Relaxed point defects in LiInTe2 (I-42d)

Each is one defect in a periodic cell, named by the atoms that it adds and removes. Nearby atoms may have rearranged, and its site needn't be the most stable one. Unless it was free, the lattice is the bulk crystal's, which may come from another functional.

Sb in place of one Te atom (In12Li12SbTe23, charge +1), relaxed in r2SCAN+rVV10:
48
Lattice="3.2203 -9.6608 -6.2998 3.2203 9.6608 -6.2998 9.6608 -3.2203 6.2998" pbc="T T T"
Li 6.469 -3.242 -9.379
Li 6.397 3.312 -9.291
In 9.4 0.265 -8.856
Te 4.903 1.582 -7.876
Te 4.914 -4.842 -7.778
Te 8.026 -1.765 -7.638
Li 3.271 3.212 -6.369
In 6.233 6.505 -6.433
In 6.58 -6.558 -6.294
Li 3.257 -3.253 -6.306
Li 9.726 -3.315 -6.172
In 6.375 -0.057 -6.155
In 12.927 -0.07 -6.218
Sb 5.25 -8.772 -5.095
Te 8.148 1.599 -4.771
Te 4.758 4.862 -4.751
Te 8.085 -4.866 -4.651
Te 14.536 -4.909 -4.673
Te 11.244 -1.641 -4.661
Te 4.695 -1.643 -4.628
In 12.779 3.155 -3.252
In 6.555 3.318 -3.265
Li 9.694 -6.44 -3.149
In 12.896 -3.274 -3.115
In 6.441 -3.206 -3.119
Li 9.624 -0.023 -3.14
Li 3.232 0.086 -3.124
Te 1.473 -1.541 -1.778
Te 5 1.629 -1.717
Te 11.3 -11.269 -1.611
Te 11.246 1.531 -1.595
Te 8.096 4.963 -1.607
Te 11.283 -4.91 -1.536
Te 4.826 -4.81 -1.488
Te 8.041 -1.559 -1.531
Te 8.18 -7.931 -1.42
Li 12.676 6.234 -0.135
Li 6.44 -6.405 0.013
In 9.701 -3.205 0.007
Li 6.469 0.089 -0.039
In 9.656 3.221 -0.032
Te 4.251 -1.013 1.331
Te 7.962 -4.781 1.533
Te 11.364 -1.568 1.549
Te 11.363 -8.07 1.589
Te 8.02 1.623 1.586
In 9.744 0.058 3.142
Li 6.507 -3.17 3.16

Sb in place of one Te atom (In32Li32SbTe63, charge -1), relaxed in r2SCAN+rVV10:
128
Lattice="0 -12.881 -12.5995 -12.881 0 -12.5995 12.881 0 -12.5995" pbc="T T T"
In -3.201 -12.88 -34.652
Li -0.044 -9.63 -34.562
Te -1.643 -11.235 -33.02
Li -3.229 -9.652 -31.466
Te -4.781 -11.273 -29.912
Te 1.663 -11.284 -29.933
Te -1.649 -8.033 -29.923
In 0.009 -9.667 -28.367
Li -9.638 -12.855 -28.318
Li 3.224 -12.879 -28.343
In -6.459 -9.678 -28.324
Li -3.208 -6.433 -28.341
Te -1.595 -11.319 -26.77
Te 4.848 -11.319 -26.776
Te -4.823 -7.994 -26.784
Te 1.605 -8.001 -26.773
Te -1.596 -4.876 -26.773
Te -8.06 -11.29 -26.735
Li 6.451 -12.879 -25.189
In -3.224 -9.658 -25.206
In 3.23 -9.658 -25.208
Li -6.437 -6.45 -25.195
Li 0.007 -6.433 -25.187
In -3.216 -3.226 -25.193
In -9.816 -9.767 -25.085
Te -8.006 -8.069 -23.679
Sb -11.575 -11.255 -23.621
Te -4.886 -11.259 -23.622
Te 1.565 -11.26 -23.622
Te 8.012 -11.263 -23.621
Te -1.556 -8.055 -23.623
Te 4.887 -8.054 -23.619
Te -4.888 -4.828 -23.623
Te 1.566 -4.81 -23.628
Te -1.552 -1.625 -23.626
In -9.811 -12.76 -22.176
Li -6.473 -9.647 -22.051
In -9.628 -6.476 -22.083
In -3.221 -6.438 -22.052
In 3.22 -6.425 -22.059
Li 0.005 -9.654 -22.038
Li 6.451 -9.66 -22.039
Li -6.443 -3.225 -22.037
Li 0.025 -3.198 -22.021
Te -8.066 -11.241 -20.507
Te -1.612 -11.22 -20.476
Te 4.832 -11.221 -20.471
Te -11.246 -8.102 -20.468
Te -4.826 -8.104 -20.479
Te 1.626 -8.094 -20.473
Te 8.075 -8.099 -20.48
Te -8.064 -4.782 -20.477
Te -1.614 -4.773 -20.479
Te 4.836 -4.779 -20.471
Te -4.822 -1.663 -20.478
Te 1.664 -1.672 -20.462
In -6.454 -12.859 -18.936
In 0.007 -12.874 -18.897
Li -9.636 -9.682 -18.908
Li -3.22 -9.658 -18.895
Li 3.226 -9.658 -18.886
In -12.856 -6.441 -18.914
In -6.444 -6.438 -18.912
In 0 -6.434 -18.905
In 6.452 -6.447 -18.909
Li -9.653 -3.218 -18.89
Li -3.217 -3.218 -18.886
Li 3.237 -3.221 -18.882
In -6.428 -0.002 -18.896
In 0.024 -0.043 -18.926
Te -4.776 -11.281 -17.332
Te 1.664 -11.273 -17.318
Te -8.102 -8.043 -17.322
Te -1.661 -8.04 -17.334
Te 4.793 -8.042 -17.326
Te -11.208 -4.836 -17.323
Te -4.781 -4.838 -17.323
Te 1.667 -4.834 -17.326
Te 8.11 -4.835 -17.326
Te -8.103 -1.597 -17.319
Te -1.662 -1.603 -17.311
Te 4.791 -1.596 -17.323
In -6.426 -9.657 -15.765
Li 3.238 -6.431 -15.755
In -0.001 -3.226 -15.757
In 6.449 -3.211 -15.76
In 0.025 -9.62 -15.739
Li -9.654 -6.437 -15.736
Li -3.216 -6.44 -15.741
In -12.855 -3.215 -15.748
In -6.442 -3.22 -15.75
Li -3.221 0.001 -15.734
Te -1.62 -11.308 -14.222
Te -4.832 -7.999 -14.167
Te 1.65 -7.982 -14.196
Te -8.046 -4.875 -14.168
Te -1.599 -4.886 -14.164
Te 4.853 -4.879 -14.178
Te -11.261 -1.556 -14.175
Te -4.843 -1.552 -14.167
Te 1.61 -1.564 -14.175
Te 8.056 -1.56 -14.17
Li 12.845 -0.027 -12.655
In -3.198 -9.667 -12.608
Li 0.026 -6.462 -12.61
Li -6.438 -6.433 -12.592
In -9.624 -3.181 -12.577
In -3.224 -3.218 -12.611
In 3.218 -3.235 -12.606
Li -6.473 -0.003 -12.581
Li 0.006 -0.003 -12.591
Te -1.544 -8.059 -11.021
Te -4.891 -4.807 -11.021
Te 1.563 -4.833 -11.019
Te -8.004 -1.598 -10.967
Te -1.558 -1.617 -11.026
Te 4.885 -1.62 -11.03
In -3.214 -6.435 -9.48
In -3.224 0.001 -9.459
In 3.23 -0.001 -9.456
Li -6.437 -3.203 -9.431
Li 0.004 -3.224 -9.443
Te -1.612 -4.785 -7.876
Te -4.805 -1.66 -7.862
Te 1.621 -1.658 -7.875
Li -3.206 -3.223 -6.291
Te -1.649 -1.609 -4.723
Li -3.225 -0.004 -3.159

Sb in place of one Te atom (In32Li32SbTe63, atomic moments summing to 0.4 μB), relaxed in r2SCAN+rVV10:
128
Lattice="0 -12.881 -12.5995 -12.881 0 -12.5995 12.881 0 -12.5995" pbc="T T T"
Te -1.606 -11.277 -33.065
Li -3.195 -9.68 -31.504
Te -4.765 -11.28 -29.939
Te 1.67 -11.282 -29.929
Te -1.651 -8.058 -29.935
In 0.005 -9.674 -28.359
Li -9.651 -12.866 -28.319
Li -3.221 -12.878 -28.337
Li 3.223 -12.878 -28.33
Li -3.198 -6.44 -28.349
Li 3.209 -6.439 -28.332
Te -8.01 -11.318 -26.787
Te -1.6 -11.325 -26.772
Te 4.845 -11.319 -26.771
Te -4.816 -7.994 -26.788
Te 1.598 -8.006 -26.772
Te -1.584 -4.881 -26.774
Li 6.446 -12.879 -25.187
In -9.692 -9.73 -25.192
In -3.221 -9.664 -25.21
In 3.226 -9.658 -25.208
Li -6.445 -6.465 -25.203
Li 0.006 -6.442 -25.179
Li 6.416 -6.417 -25.185
In -3.24 -3.261 -25.206
Sb -11.414 -11.324 -23.678
Te -8.002 -8.076 -23.653
Te -4.887 -11.258 -23.624
Te 1.564 -11.258 -23.624
Te 8.004 -11.257 -23.623
Te -1.559 -8.061 -23.625
Te 4.887 -8.057 -23.622
Te -4.906 -4.85 -23.621
Te 1.566 -4.819 -23.621
Te -1.586 -1.683 -23.582
In -9.695 -12.868 -22.114
In -3.226 -12.877 -22.063
In 3.227 -12.878 -22.062
In -3.226 -6.452 -22.057
In 3.228 -6.438 -22.057
Li -6.458 -9.659 -22.034
Li 0.004 -9.655 -22.035
Li 6.445 -9.655 -22.031
Li 12.714 -9.59 -21.998
Li -6.45 -3.226 -22.033
Li 0.038 -3.229 -21.996
Li 6.464 -3.227 -22.013
Te -8.076 -11.232 -20.49
Te -1.62 -11.214 -20.479
Te 4.825 -11.215 -20.475
Te -11.256 -8.131 -20.522
Te -4.829 -8.107 -20.47
Te 1.624 -8.097 -20.472
Te 8.087 -8.106 -20.482
Te -8.075 -4.785 -20.474
Te -1.627 -4.779 -20.479
Te 4.84 -4.789 -20.471
Te -4.838 -1.665 -20.468
Te 1.677 -1.7 -20.45
In -6.454 -12.876 -18.923
In 0.003 -12.866 -18.911
In 6.433 -12.877 -18.903
Li -9.655 -9.665 -18.896
Li -3.219 -9.657 -18.886
Li 3.224 -9.66 -18.885
In -12.869 -6.464 -18.928
In 6.462 -6.451 -18.916
In -6.442 -6.435 -18.913
In -0.001 -6.432 -18.917
Li -9.664 -3.217 -18.884
Li -3.218 -3.215 -18.885
Li 3.255 -3.246 -18.857
Li 9.675 -3.223 -18.882
In 0.043 -0.046 -18.911
Te -4.794 -11.269 -17.337
Te 1.668 -11.275 -17.318
Te -8.114 -8.028 -17.329
Te -1.665 -8.029 -17.332
Te 4.797 -8.045 -17.334
Te -11.228 -4.84 -17.324
Te -4.786 -4.828 -17.326
Te 1.662 -4.845 -17.32
Te 8.113 -4.84 -17.327
Te -8.11 -1.597 -17.32
Te -1.659 -1.598 -17.319
Te 4.788 -1.597 -17.312
In -6.454 -9.653 -15.772
In 6.463 -9.658 -15.772
In 0.026 -9.618 -15.771
In -6.447 -3.214 -15.755
In -0.001 -3.224 -15.761
In 6.453 -3.219 -15.761
Li 9.63 -0.002 -15.766
Li -3.227 -6.434 -15.739
Li 3.243 -6.437 -15.749
Te -1.653 -11.271 -14.239
Te -4.875 -7.975 -14.18
Te 1.645 -7.988 -14.189
Te -8.067 -4.866 -14.18
Te -1.604 -4.881 -14.175
Te 4.849 -4.878 -14.176
Te -4.841 -1.554 -14.175
Te 1.6 -1.559 -14.176
Te 8.055 -1.566 -14.166
Te -11.284 -1.513 -14.114
Li 12.623 -0.073 -12.666
In -3.251 -9.639 -12.631
Li 0.034 -6.427 -12.621
In -9.645 -3.197 -12.581
In -3.217 -3.212 -12.614
In 3.227 -3.217 -12.616
Li -6.452 -0.007 -12.581
Li 0.004 0.001 -12.584
Te -1.571 -8.024 -11.075
Te -4.883 -4.811 -11.03
Te 1.563 -4.812 -11.024
Te -7.965 -1.642 -10.992
Te -1.557 -1.615 -11.023
Te 4.887 -1.615 -11.026
In -3.219 -6.426 -9.476
In 3.237 -6.448 -9.491
In 9.646 -0.016 -9.463
Li 0.007 -3.21 -9.435
Te -1.604 -4.787 -7.88
Te -4.807 -1.658 -7.86
Te 1.624 -1.652 -7.871
Te -1.65 -1.595 -4.72
In 0.015 -3.195 -3.143
